Relaxed point defects in CdSnO3 (R-3)

Each is one defect in a periodic cell, named by the atoms that it adds and removes. Nearby atoms may have rearranged, and its site needn't be the most stable one. Unless it was free, the lattice is the bulk crystal's, which may come from another functional.

One Cd vacancy (Cd25O78Sn26, charge -2), relaxed in r2SCAN:
129
Lattice="-2.7379 11.0652 5.0068 10.9517 -3.1615 5.0068 8.2138 7.9037 -5.0068" pbc="T T T"
Cd 8.231 4.937 -2.095
Cd 5.625 9.373 -2.096
Cd 10.769 9.41 -2.097
O 10.265 4.64 -1.131
O 4.779 4.661 -1.141
O 7.22 6.538 -1.06
O 12.735 6.56 -1.139
O 9.889 7.735 -1.06
O 4.351 7.76 -1.131
O 7.516 9.447 -1.06
O 10.009 11.321 -1.132
O 7.112 12.501 -1.141
Sn 2.728 1.6 -0.208
Sn 16.41 6.314 -0.208
Sn 5.486 15.806 -0.207
Sn 5.456 6.33 -0.147
Sn 10.951 6.311 -0.145
Sn 8.219 11.08 -0.148
Sn 8.209 7.907 0.115
Sn 5.482 3.174 0.176
Sn 10.955 3.159 0.191
Sn 2.723 7.904 0.191
Sn 13.671 7.912 0.176
Sn 5.473 12.635 0.176
Sn 10.947 12.66 0.19
O 3.443 0.102 1.111
O 6.591 1.737 1.134
O 12.062 1.721 1.143
O 1.162 1.781 1.109
O 3.706 2.92 1.134
O 14.627 2.916 1.15
O 0.677 4.843 1.149
O 17.034 4.867 1.109
O 14.779 6.501 1.135
O 0.923 7.663 1.142
O 17.35 7.683 1.111
O 14.359 9.591 1.135
O 3.674 12.392 1.133
O 6.141 14.299 1.135
O 11.639 14.338 1.141
O 3.831 15.935 1.112
O 9.321 15.961 1.149
O 6.428 17.069 1.109
O 9.158 2.919 1.157
O 6.115 4.832 1.199
O 11.649 4.82 1.174
O 3.814 6.471 1.173
O 9.311 6.475 1.186
O 11.918 7.633 1.2
O 6.417 7.668 1.185
O 3.413 9.579 1.158
O 8.897 9.578 1.184
O 12.052 11.224 1.158
O 6.591 11.256 1.199
O 9.161 12.43 1.172
Cd 5.45 0.029 2.027
Cd 2.73 4.701 2.02
Cd 8.189 4.755 1.996
Cd 13.724 4.766 2.021
Cd 5.489 9.499 1.995
Cd 10.947 9.467 1.995
Cd 16.41 9.458 2.027
Cd 2.764 14.234 2.027
Cd 8.171 14.253 2.021
Cd 8.219 1.58 2.982
Cd 13.693 1.595 2.979
Cd -0.002 6.314 2.979
Cd 5.467 6.347 2.999
Cd 10.93 6.313 3
Cd 2.724 11.061 2.981
Cd 8.227 11.061 2.998
Cd 13.682 11.081 2.982
Cd 10.932 15.814 2.979
O 9.988 -1.313 3.818
O 7.085 -0.14 3.834
O 12.574 -0.135 3.796
O 7.249 3.401 3.844
O -0.939 8.148 3.797
O 12.59 9.33 3.843
O -0.666 10.976 3.818
O 4.786 10.991 3.843
O 15.738 10.957 3.834
O 1.802 12.903 3.834
O 15.303 14.057 3.818
O 12.99 15.708 3.797
O 4.713 1.481 3.855
O 10.266 1.478 3.854
O 12.732 3.41 3.855
O 4.358 4.613 3.859
O 9.822 4.58 3.855
O 2.051 6.238 3.854
O 7.518 6.229 3.866
O 12.986 6.22 3.859
O 10.006 8.148 3.866
O 15.521 8.092 3.855
O 4.52 8.173 3.854
O 1.612 9.339 3.854
O 7.1 9.344 3.866
O 10.281 10.968 3.855
O 7.281 12.889 3.86
O 12.746 12.903 3.855
O 4.392 14.148 3.855
O 9.841 14.074 3.855
Sn 5.444 3.152 4.796
Sn 10.939 3.15 4.818
Sn 2.724 7.92 4.818
Sn 8.208 7.907 4.829
Sn 13.708 7.891 4.795
Sn 5.472 12.677 4.796
Sn 10.961 12.65 4.818
Sn 10.956 -0.03 5.203
Sn 8.194 4.733 5.193
Sn -0.038 9.495 5.203
Sn 5.466 9.506 5.191
Sn 10.964 9.481 5.192
Sn 13.707 14.253 5.204
O 9.3 3.296 6.148
O 6.394 4.496 6.14
O 12.069 8.042 6.14
O 3.668 9.267 6.147
O 6.16 11.183 6.14
O 11.655 11.158 6.147
O 8.88 6.413 6.158
O 6.578 8.072 6.157
O 9.166 9.235 6.157
Cd 5.476 6.333 7.026
Cd 10.937 6.328 7.026
Cd 8.211 11.06 7.025
Cd 8.208 7.907 8.048
